Relaxed structures: monolayer Bi2Te3 on Au(110)

The learned potential PET-MAD placed the sheet on the contact. DFT then relaxed the sheet and the contact's outer planes.

The sheet on a slab of the contact (Au84Bi20Te30), relaxed in r2SCAN+rVV10:
134
Lattice="-8.7441 0 0 -2.186 -18.9316 0 0 0 31.3604" pbc="T T F"
Au -4.606 -18.256 7.132
Au -9.447 -16.903 7.132
Au -5.543 -15.551 7.132
Au -1.639 -14.199 7.132
Au -6.48 -12.846 7.132
Au -2.576 -11.494 7.132
Au -7.417 -10.142 7.132
Au -3.513 -8.79 7.132
Au -8.354 -7.437 7.132
Au -4.45 -6.085 7.132
Au -0.546 -4.733 7.132
Au -5.387 -3.381 7.132
Au -1.483 -2.028 7.132
Au -6.324 -0.676 7.132
Au -7.027 -17.579 8.401
Au -3.123 -16.227 8.401
Au -7.963 -14.875 8.401
Au -4.06 -13.523 8.401
Au -8.9 -12.17 8.401
Au -4.997 -10.818 8.401
Au -1.093 -9.466 8.401
Au -5.934 -8.114 8.401
Au -2.03 -6.761 8.401
Au -6.87 -5.409 8.401
Au -2.967 -4.057 8.401
Au -7.807 -2.704 8.401
Au -3.904 -1.352 8.401
Au 0 0 8.401
Au -4.606 -18.256 9.976
Au -9.447 -16.903 9.976
Au -5.543 -15.551 9.976
Au -1.64 -14.199 9.976
Au -6.48 -12.846 9.976
Au -2.576 -11.494 9.976
Au -7.417 -10.142 9.976
Au -3.513 -8.79 9.976
Au -8.354 -7.437 9.976
Au -4.45 -6.085 9.976
Au -0.546 -4.733 9.976
Au -5.387 -3.381 9.976
Au -1.483 -2.028 9.976
Au -6.324 -0.676 9.976
Au -7.027 -17.579 11.366
Au -3.123 -16.227 11.366
Au -7.963 -14.875 11.366
Au -4.06 -13.523 11.366
Au -8.9 -12.17 11.366
Au -4.997 -10.818 11.366
Au -1.093 -9.466 11.366
Au -5.934 -8.114 11.366
Au -2.03 -6.761 11.366
Au -6.87 -5.409 11.366
Au -2.967 -4.057 11.366
Au -7.807 -2.704 11.366
Au -3.904 -1.352 11.366
Au 0 0 11.366
Au -4.605 -18.272 12.9
Au -9.451 -16.899 12.909
Au -5.554 -15.541 12.913
Au -1.659 -14.196 12.893
Au -6.495 -12.82 12.92
Au -2.592 -11.47 12.904
Au -7.43 -10.139 12.895
Au -3.512 -8.759 12.915
Au -8.344 -7.45 12.892
Au -4.448 -6.093 12.907
Au -9.275 -4.74 12.881
Au -5.383 -3.423 12.909
Au -1.469 -2.034 12.898
Au -6.31 -0.696 12.901
Au -7.027 -17.591 14.17
Au -3.15 -16.214 14.204
Au -7.967 -14.88 14.211
Au -4.052 -13.488 14.184
Au -8.933 -12.14 14.224
Au -9.808 -9.433 14.242
Au -2.946 -4.095 14.235
Au -7.818 -2.743 14.206
Au -3.917 -1.372 14.223
Au -8.721 -0.036 14.208
Au -4.994 -10.787 14.25
Au -5.93 -8.104 14.272
Au -2.023 -6.75 14.274
Au -6.888 -5.433 14.295
Te -9.009 -6.137 16.446
Te -6.773 -9.929 16.484
Te -4.716 -6.147 16.458
Te -2.561 -2.402 16.514
Te -2.521 -17.554 16.601
Te -9.015 -13.74 16.578
Te -2.463 -9.93 16.579
Te -6.861 -2.363 16.693
Te -6.882 -17.515 16.814
Te -4.68 -13.722 16.77
Bi -9.021 -11.138 18.344
Bi -6.832 -7.412 18.291
Bi -2.47 -7.381 18.265
Bi -9.041 -3.7 18.335
Bi -4.66 -18.849 18.411
Bi -2.486 -14.984 18.431
Bi -4.697 -11.141 18.422
Bi -4.634 -3.719 18.35
Bi -9.093 -18.803 18.487
Bi -6.925 -14.957 18.506
Te -9.06 -8.664 20.345
Te -4.659 -16.275 20.422
Te -2.453 -12.461 20.369
Te -6.851 -12.423 20.435
Te -4.673 -8.615 20.38
Te -6.891 -4.908 20.397
Te -2.506 -4.901 20.428
Te -4.688 -1.132 20.444
Te -9.046 -16.266 20.49
Te -0.321 -1.159 20.476
Bi -6.857 -9.892 22.446
Bi -2.484 -9.91 22.445
Bi -2.501 -17.55 22.531
Bi -6.855 -17.548 22.508
Bi -9.035 -13.714 22.509
Bi -4.653 -13.724 22.466
Bi -9.049 -6.153 22.48
Bi -4.684 -6.142 22.478
Bi -6.868 -2.4 22.504
Bi -2.51 -2.402 22.517
Te -9.041 -18.807 24.223
Te -4.68 -18.811 24.241
Te -6.832 -14.977 24.187
Te -2.483 -14.988 24.205
Te -9.048 -11.16 24.169
Te -4.674 -11.171 24.151
Te -6.876 -7.401 24.202
Te -2.503 -7.42 24.19
Te -9.059 -3.668 24.224
Te -4.691 -3.655 24.237

The sheet on a slab of the contact (Au98Bi20Te30), relaxed in r2SCAN+rVV10:
148
Lattice="-8.7441 0 0 -2.186 -18.9316 0 0 0 32.8317" pbc="T T F"
Au -7.027 -17.579 7.106
Au -3.123 -16.227 7.106
Au -7.963 -14.875 7.106
Au -4.06 -13.523 7.106
Au -8.9 -12.17 7.106
Au -4.997 -10.818 7.106
Au -1.093 -9.466 7.106
Au -5.934 -8.114 7.106
Au -2.03 -6.761 7.106
Au -6.87 -5.409 7.106
Au -2.967 -4.057 7.106
Au -7.807 -2.704 7.106
Au -3.904 -1.352 7.106
Au 0 0 7.106
Au -4.606 -18.256 8.375
Au -9.447 -16.903 8.375
Au -5.543 -15.551 8.375
Au -1.639 -14.199 8.375
Au -6.48 -12.846 8.375
Au -2.576 -11.494 8.375
Au -7.417 -10.142 8.375
Au -3.513 -8.79 8.375
Au -8.354 -7.437 8.375
Au -4.45 -6.085 8.375
Au -0.546 -4.733 8.375
Au -5.387 -3.381 8.375
Au -1.483 -2.028 8.375
Au -6.324 -0.676 8.375
Au -7.027 -17.579 9.957
Au -3.123 -16.227 9.957
Au -7.963 -14.875 9.957
Au -4.06 -13.523 9.957
Au -8.9 -12.17 9.957
Au -4.997 -10.818 9.957
Au -1.093 -9.466 9.957
Au -5.934 -8.114 9.957
Au -2.03 -6.761 9.957
Au -6.87 -5.409 9.957
Au -2.967 -4.057 9.957
Au -7.807 -2.704 9.957
Au -3.904 -1.352 9.957
Au 0 0 9.957
Au -4.606 -18.256 11.366
Au -9.447 -16.903 11.366
Au -5.543 -15.551 11.366
Au -1.64 -14.199 11.366
Au -6.48 -12.846 11.366
Au -2.576 -11.494 11.366
Au -7.417 -10.142 11.366
Au -3.513 -8.79 11.366
Au -8.354 -7.437 11.366
Au -4.45 -6.085 11.366
Au -0.546 -4.733 11.366
Au -5.387 -3.381 11.366
Au -1.483 -2.028 11.366
Au -6.324 -0.676 11.366
Au -7.027 -17.579 12.845
Au -3.123 -16.227 12.845
Au -7.963 -14.875 12.845
Au -4.06 -13.523 12.845
Au -8.9 -12.17 12.845
Au -4.997 -10.818 12.845
Au -1.093 -9.466 12.845
Au -5.934 -8.114 12.845
Au -2.03 -6.761 12.845
Au -6.87 -5.409 12.845
Au -2.967 -4.057 12.845
Au -7.807 -2.704 12.845
Au -3.904 -1.352 12.845
Au 0 0 12.845
Au -4.608 -18.267 14.346
Au -1.643 -14.191 14.335
Au -2.579 -11.466 14.344
Au -7.418 -10.134 14.328
Au -8.346 -7.446 14.331
Au -4.452 -6.09 14.338
Au -9.285 -4.74 14.319
Au -1.483 -2.035 14.334
Au -6.319 -0.7 14.347
Au -9.454 -16.903 14.35
Au -5.546 -15.539 14.361
Au -6.48 -12.821 14.362
Au -3.504 -8.761 14.351
Au -5.398 -3.417 14.35
Au -7.034 -17.594 15.644
Au -3.138 -16.204 15.678
Au -7.96 -14.881 15.682
Au -4.027 -13.479 15.661
Au -8.904 -12.124 15.7
Au -4.978 -10.78 15.727
Au -9.794 -9.426 15.722
Au -5.923 -8.097 15.744
Au -2.97 -4.098 15.711
Au -7.845 -2.748 15.69
Au -3.929 -1.374 15.698
Au -8.741 -0.049 15.682
Au -2.029 -6.748 15.75
Au -6.898 -5.433 15.767
Te -9.013 -6.138 17.942
Te -6.786 -9.923 17.968
Te -4.715 -6.147 17.953
Te -2.553 -2.398 17.997
Te -2.513 -17.552 18.079
Te -9.02 -13.74 18.051
Te -2.469 -9.926 18.061
Te -4.684 -13.724 18.249
Te -6.85 -2.364 18.178
Te -6.873 -17.518 18.298
Bi -9.03 -11.142 19.823
Bi -6.839 -7.409 19.783
Bi -2.476 -7.381 19.759
Bi -9.043 -3.69 19.818
Bi -4.63 -3.708 19.837
Bi -4.644 -18.846 19.899
Bi -2.476 -14.986 19.907
Bi -4.705 -11.142 19.897
Bi -9.082 -18.805 19.975
Bi -6.918 -14.962 19.984
Te -9.064 -8.665 21.838
Te -4.662 -16.276 21.904
Te -2.462 -12.459 21.851
Te -6.855 -12.421 21.916
Te -4.676 -8.618 21.872
Te -6.881 -4.903 21.89
Te -2.49 -4.903 21.925
Te -4.682 -1.131 21.933
Te -9.048 -16.268 21.976
Te -0.311 -1.162 21.968
Bi -6.856 -9.89 23.943
Bi -2.484 -9.908 23.937
Bi -6.852 -17.545 23.993
Bi -2.499 -17.549 24.015
Bi -9.044 -13.709 23.994
Bi -4.661 -13.718 23.955
Bi -9.045 -6.155 23.964
Bi -4.684 -6.14 23.966
Bi -6.858 -2.402 23.992
Bi -2.502 -2.403 24.009
Te -4.678 -11.172 25.645
Te -9.04 -18.798 25.709
Te -4.677 -18.805 25.731
Te -6.841 -14.967 25.674
Te -2.488 -14.981 25.69
Te -9.049 -11.161 25.662
Te -6.863 -7.408 25.696
Te -2.498 -7.422 25.677
Te -9.053 -3.666 25.711
Te -4.68 -3.658 25.732
